Relaxed structures: Pm-3m K3OI(100) on P-43m Cu3TaS4(100)

2 cells of K3OI(100) on 2 of Cu3TaS4(100), with [01-1] along [011]; the film is strained by +3.6% and +3.6% in the plane and −1.3% along its normal. The learned potential PET-MAD placed the film on the substrate, for up to three pairs of terminations. DFT then relaxed up to 6 Å on each side of the interface, with the rest of the substrate held and the rest of the film rigid, and the same atoms of each slab alone.

The interface (24 Cu, 8 I, 24 K, 8 O, 32 S and 8 Ta atoms), relaxed in r2SCAN+rVV10:
104
Lattice="5.4481 5.4481 0 -5.4481 5.4481 0 0 0 56" pbc="T T F"
Cu 2.723 2.725 7.424
S 1.382 1.383 8.588
S -1.34 4.108 8.582
S 1.344 6.791 8.579
S -1.38 9.514 8.585
Ta -2.722 2.724 9.766
Cu 0.003 2.796 9.917
Cu 2.644 5.447 9.917
Cu -2.652 5.451 9.915
Cu 0 8.092 9.918
Ta 2.726 2.725 9.957
S 4.034 6.858 11.161
S 1.412 9.481 11.162
S 1.392 4.053 11.276
S -1.396 6.84 11.277
Cu 2.723 2.724 12.647
Cu 2.724 8.171 12.569
S 1.391 1.391 13.995
S -1.391 4.057 13.995
S 4.057 4.057 13.995
S 1.391 6.839 13.995
Ta -2.724 2.724 15.329
Cu 0 2.724 15.329
Ta 2.724 2.724 15.329
Cu -2.724 5.448 15.329
Cu 2.724 5.448 15.329
Cu 0 8.172 15.329
S -1.391 1.391 16.662
S -4.057 4.057 16.662
S 1.391 4.057 16.662
S -1.391 6.839 16.662
Cu -2.724 2.724 18.052
Cu 2.724 2.724 18.052
S 1.391 1.391 19.443
S -1.391 4.057 19.443
S 4.057 4.057 19.443
S 1.391 6.839 19.443
Ta -2.724 2.724 20.777
Cu 0 2.724 20.777
Ta 2.724 2.724 20.777
Cu -2.724 5.448 20.777
Cu 2.724 5.448 20.777
Cu 0 8.172 20.777
S -1.391 1.391 22.11
S -4.057 4.057 22.11
S 1.391 4.057 22.11
S -1.391 6.839 22.11
Cu -2.724 2.725 23.465
Cu -2.722 8.169 23.534
S -1.389 4.057 24.826
S 1.393 6.837 24.825
S -4.029 6.855 24.927
S -1.406 9.476 24.926
Ta -2.717 2.717 26.164
Cu 0.008 2.771 26.153
Cu -2.672 5.443 26.168
Cu 2.679 5.44 26.152
Cu 0.004 8.117 26.167
Ta -2.719 8.167 26.326
S -1.388 1.387 27.507
S 1.328 4.122 27.496
S -1.323 6.769 27.502
S 1.415 9.478 27.536
Cu 2.744 8.138 28.827
K 0.235 2.67 30.318
K 2.777 5.199 30.318
K -2.674 5.58 30.355
K -0.143 8.09 30.36
O 2.755 8.113 30.619
O -2.684 8.114 30.719
I 0.041 5.384 33.03
I 0.041 10.836 33.025
K 2.772 8.104 33.131
K -2.696 8.128 33.192
K 0.042 2.662 35.726
K -2.686 5.387 35.726
K 2.762 5.387 35.726
O -2.682 8.111 35.726
K 0.042 8.11 35.726
O 2.766 8.111 35.726
I 0.04 5.386 38.321
K -2.683 8.111 38.322
K 2.765 8.111 38.322
I 0.04 10.834 38.321
K 0.042 2.662 40.918
K -2.686 5.387 40.918
K 2.762 5.387 40.918
O -2.682 8.111 40.918
K 0.042 8.11 40.918
O 2.766 8.111 40.918
I 0.04 5.386 43.514
K -2.683 8.111 43.514
K 2.765 8.111 43.514
I 0.04 10.834 43.514
K 0.045 2.66 46.067
K -2.677 5.393 46.07
K 2.771 5.393 46.07
O -2.681 8.111 46.134
K 0.045 8.108 46.067
O 2.767 8.111 46.134
I 0.037 5.387 48.47
I 0.037 10.835 48.47
K -2.682 8.112 48.62
K 2.767 8.112 48.62

The strained slab of Pm-3m K3OI(100) alone (8 I, 24 K and 8 O atoms), relaxed in r2SCAN+rVV10:
40
Lattice="5.4481 5.4481 0 -5.4481 5.4481 0 0 0 32" pbc="T T F"
K 0.051 2.659 6.924
K -2.677 5.386 6.923
K 2.772 5.386 6.923
K 0.051 8.107 6.924
O -2.679 8.107 7.052
O 2.769 8.107 7.052
I 0.046 5.382 9.53
I 0.046 10.83 9.53
K -2.677 8.109 9.59
K 2.771 8.109 9.59
K 0.049 2.659 12.177
K -2.679 5.384 12.178
K 2.769 5.384 12.178
O -2.675 8.108 12.178
K 0.049 8.107 12.177
O 2.773 8.108 12.178
I 0.047 5.383 14.773
K -2.676 8.108 14.774
K 2.772 8.108 14.774
I 0.047 10.831 14.773
K 0.049 2.659 17.37
K -2.679 5.384 17.37
K 2.769 5.384 17.37
O -2.675 8.108 17.37
K 0.049 8.107 17.37
O 2.773 8.108 17.37
I 0.047 5.383 19.965
K -2.676 8.108 19.966
K 2.772 8.108 19.966
I 0.047 10.831 19.965
K 0.052 2.657 22.518
K -2.67 5.39 22.522
K 2.779 5.39 22.522
K 0.052 8.105 22.518
O -2.674 8.108 22.586
O 2.774 8.108 22.586
I 0.044 5.385 24.922
I 0.044 10.833 24.922
K -2.674 8.109 25.072
K 2.774 8.109 25.072

The interface (24 Cu, 8 I, 24 K, 8 O, 32 S and 8 Ta atoms), relaxed in r2SCAN+rVV10:
104
Lattice="5.4481 5.4481 0 -5.4481 5.4481 0 0 0 56" pbc="T T F"
Cu 2.723 2.725 7.555
S 1.382 1.383 8.718
S -1.34 4.108 8.713
S 1.344 6.791 8.709
S -1.38 9.514 8.715
Ta -2.722 2.724 9.896
Cu 0.003 2.796 10.047
Cu 2.644 5.447 10.047
Cu -2.652 5.451 10.046
Cu 0 8.092 10.048
Ta 2.726 2.725 10.087
S 4.034 6.858 11.291
S 1.412 9.481 11.292
S 1.392 4.053 11.407
S -1.396 6.84 11.408
Cu 2.724 8.171 12.699
Cu 2.723 2.724 12.777
S 1.391 1.391 14.126
S -1.391 4.057 14.126
S 4.057 4.057 14.126
S 1.391 6.839 14.126
Ta -2.724 2.724 15.459
Cu 0 2.724 15.459
Ta 2.724 2.724 15.459
Cu -2.724 5.448 15.459
Cu 2.724 5.448 15.459
Cu 0 8.172 15.459
S -1.391 1.391 16.792
S -4.057 4.057 16.792
S 1.391 4.057 16.792
S -1.391 6.839 16.792
Cu -2.724 2.724 18.183
Cu 2.724 2.724 18.183
S 1.391 1.391 19.574
S -1.391 4.057 19.574
S 4.057 4.057 19.574
S 1.391 6.839 19.574
Ta -2.724 2.724 20.907
Cu 0 2.724 20.907
Ta 2.724 2.724 20.907
Cu -2.724 5.448 20.907
Cu 2.724 5.448 20.907
Cu 0 8.172 20.907
S -1.391 1.391 22.24
S -4.057 4.057 22.24
S 1.391 4.057 22.24
S -1.391 6.839 22.24
Cu -2.695 2.754 23.594
Cu 2.699 2.7 23.663
S 1.4 6.848 24.918
S 4.02 4.02 25.037
S -1.37 4.08 24.985
S 1.388 1.391 25.083
Cu -0.008 2.775 26.349
Cu -2.678 5.442 26.348
Cu 2.639 5.437 26.276
Cu -0.012 8.086 26.275
Ta 2.723 8.172 26.268
Ta 2.715 2.716 26.448
S 4.003 6.803 27.635
S 1.353 9.452 27.634
S 1.353 4.107 27.663
S -1.343 6.801 27.663
Cu 2.242 7.691 28.784
K 4.077 4.088 30.297
K -1.166 4.303 30.321
I 1.356 1.367 30.617
I 1.33 6.793 30.867
K -1.28 1.412 32.907
O 4.109 4.123 32.855
K -4.05 4.183 32.908
O -1.3 4.163 32.852
K 1.409 4.032 32.97
K -1.429 6.874 32.976
I 1.395 1.411 35.479
K -1.328 4.136 35.479
K 4.12 4.136 35.479
I 1.395 6.859 35.479
K -1.331 1.412 38.075
K -4.051 4.134 38.075
O -1.327 4.136 38.075
K 1.397 4.134 38.075
O 4.121 4.136 38.075
K -1.331 6.86 38.075
I 1.395 1.411 40.671
K -1.328 4.136 40.671
K 4.12 4.136 40.671
I 1.395 6.859 40.671
K -1.331 1.412 43.267
K -4.051 4.134 43.267
O -1.327 4.136 43.267
K 1.397 4.134 43.267
O 4.121 4.136 43.267
K -1.331 6.86 43.267
I 1.394 1.408 45.92
K -1.336 4.132 45.853
K 4.112 4.132 45.853
I 1.394 6.856 45.92
O -1.331 4.134 48.411
O 4.117 4.134 48.411
K -1.326 1.413 48.518
K -4.048 4.133 48.518
K 1.4 4.133 48.518
K -1.325 6.861 48.518

The strained slab of Pm-3m K3OI(100) alone (8 I, 24 K and 8 O atoms), relaxed in r2SCAN+rVV10:
40
Lattice="5.4481 5.4481 0 -5.4481 5.4481 0 0 0 32" pbc="T T F"
K -1.324 4.141 6.936
K 4.124 4.141 6.936
I 1.395 1.419 7.071
I 1.395 6.867 7.071
O -1.324 4.143 9.418
O 4.124 4.143 9.418
K -1.325 1.419 9.475
K -4.043 4.142 9.475
K 1.405 4.142 9.475
K -1.325 6.867 9.475
I 1.398 1.416 12.024
K -1.324 4.141 12.025
K 4.124 4.141 12.025
I 1.399 6.864 12.024
K -1.327 1.417 14.621
K -4.047 4.14 14.621
O -1.323 4.141 14.621
K 1.401 4.14 14.621
O 4.125 4.141 14.621
K -1.327 6.865 14.621
I 1.398 1.416 17.217
K -1.324 4.141 17.217
K 4.124 4.141 17.217
I 1.399 6.864 17.217
K -1.327 1.417 19.813
K -4.047 4.14 19.813
O -1.323 4.141 19.813
K 1.401 4.14 19.813
O 4.125 4.141 19.813
K -1.327 6.865 19.813
K -1.332 4.137 22.399
K 4.116 4.137 22.399
I 1.397 1.413 22.466
I 1.397 6.862 22.466
O -1.328 4.139 24.956
O 4.12 4.139 24.956
K -1.322 1.419 25.064
K -4.044 4.139 25.063
K 1.404 4.139 25.063
K -1.322 6.867 25.064
